Relaxed structures: P63/mmc Ru(10-11) on I41/amd ZrSiO4(110)

6 cells of Ru(10-11) on 3 of ZrSiO4(110), with [1-210] along [1-1-1]; the film is strained by +3.6% and +2.8% in the plane and −2.1% along its normal. The learned potential PET-MAD placed the film on the substrate, for up to three pairs of terminations. DFT then relaxed up to 6 Å on each side of the interface, with the rest of the substrate held and the rest of the film rigid, and the same atoms of each slab alone.

The strained slab of P63/mmc Ru(10-11) alone (Ru72), relaxed in r2SCAN+rVV10:
72
Lattice="5.5484 0 0 -1.398 15.1266 0 0 0 24" pbc="T T F"
Ru 0.127 1.067 6.932
Ru 2.902 1.067 6.932
Ru 1.511 6.11 6.932
Ru 4.285 6.11 6.932
Ru 0.12 11.152 6.932
Ru 2.894 11.152 6.932
Ru 0.125 3.878 7.225
Ru 2.899 3.878 7.225
Ru 1.508 8.92 7.225
Ru 4.283 8.92 7.225
Ru 0.118 13.962 7.225
Ru 2.892 13.962 7.225
Ru 1.514 2.243 8.787
Ru 4.287 2.243 8.787
Ru 0.123 7.285 8.787
Ru 2.896 7.286 8.787
Ru 1.506 12.328 8.787
Ru 4.28 12.328 8.787
Ru 1.51 4.969 9.144
Ru 4.285 4.969 9.144
Ru 0.12 10.011 9.144
Ru 2.894 10.011 9.144
Ru -1.271 15.053 9.144
Ru 1.503 15.053 9.144
Ru 0.127 3.445 10.831
Ru 2.901 3.445 10.831
Ru 1.51 8.488 10.831
Ru 4.284 8.487 10.831
Ru 0.12 13.53 10.831
Ru 2.893 13.53 10.831
Ru 1.515 1.137 11.185
Ru 4.29 1.136 11.185
Ru 0.125 6.179 11.185
Ru 2.899 6.178 11.185
Ru 1.508 11.221 11.185
Ru 4.282 11.221 11.185
Ru 1.514 4.625 12.812
Ru 4.288 4.625 12.812
Ru 0.123 9.667 12.812
Ru 2.897 9.667 12.812
Ru -1.268 14.709 12.812
Ru 1.506 14.709 12.812
Ru 0.127 2.311 13.162
Ru 2.901 2.311 13.162
Ru 1.51 7.353 13.162
Ru 4.285 7.353 13.162
Ru 0.12 12.396 13.162
Ru 2.894 12.396 13.162
Ru 1.516 0.784 14.854
Ru 4.29 0.784 14.854
Ru 0.125 5.826 14.854
Ru 2.899 5.826 14.854
Ru 1.509 10.869 14.854
Ru 4.283 10.869 14.854
Ru 1.511 3.498 15.198
Ru 4.285 3.498 15.198
Ru 0.12 8.54 15.198
Ru 2.895 8.54 15.198
Ru 1.504 13.582 15.198
Ru 4.278 13.582 15.198
Ru 0.128 1.858 16.78
Ru 2.902 1.858 16.78
Ru 1.511 6.9 16.78
Ru 4.286 6.9 16.78
Ru 0.121 11.942 16.78
Ru 2.895 11.942 16.78
Ru 0.124 4.667 17.08
Ru 2.898 4.667 17.08
Ru 1.508 9.709 17.08
Ru 4.282 9.709 17.08
Ru 0.117 14.751 17.08
Ru 2.891 14.751 17.08
